Relaxed point defects in Cd4Te3Se (Pmm2)

Each is one defect in a periodic cell, named by the atoms that it adds and removes. Nearby atoms may have rearranged, and its site needn't be the most stable one. Unless it was free, the lattice is the bulk crystal's, which may come from another functional.

One interstitial Ag atom (AgCd24Se6Te18), relaxed in r2SCAN+rVV10 with the lattice free:
49
Lattice="0 9.0779 6.4179 0 -18.1557 0 13.7318 0 0" pbc="T T T"
Cd 0.002 -18.03 0.068
Cd 0.002 -9.207 0.068
Cd 0.002 -13.619 0.194
Cd 4.696 -13.619 0.166
Cd 9.039 -13.619 0.166
Cd 0.002 -4.541 0.237
Cd 4.591 -4.541 0.216
Cd 9.144 -4.541 0.216
Se 2.405 -13.619 1.586
Se 11.33 -13.619 1.586
Te 6.868 -9.113 1.612
Se 2.296 -4.541 1.618
Se 6.868 -4.541 1.627
Se 11.439 -4.541 1.618
Te 6.868 0.032 1.612
Se 6.868 -13.619 1.678
Te 2.311 -9.096 1.652
Te 11.424 -9.096 1.652
Te 2.311 0.015 1.652
Te 11.424 0.015 1.652
Ag 0.002 -13.619 3.077
Cd 6.868 -6.734 3.141
Cd 6.868 -2.347 3.141
Cd 2.325 -11.46 3.206
Cd 11.41 -11.46 3.206
Cd 6.868 -11.443 3.213
Cd 2.3 -6.698 3.178
Cd 11.435 -6.698 3.178
Cd 2.3 -2.383 3.178
Cd 11.435 -2.383 3.178
Cd 2.325 2.378 3.206
Cd 6.868 2.361 3.213
Cd 11.41 2.379 3.206
Te 0.002 -6.717 4.811
Te 4.594 -6.733 4.802
Te 9.141 -6.733 4.802
Te 0.002 -2.365 4.811
Te 4.594 -2.348 4.802
Te 9.141 -2.348 4.802
Te 0.002 2.27 4.913
Te 4.585 2.333 4.871
Te 9.15 2.333 4.871
Te 4.585 6.741 4.871
Te 9.15 6.741 4.871
Te 0.002 6.804 4.913
Cd 4.579 -9.046 6.384
Cd 9.156 -9.046 6.384
Cd 4.579 -0.035 6.384
Cd 9.156 -0.035 6.384
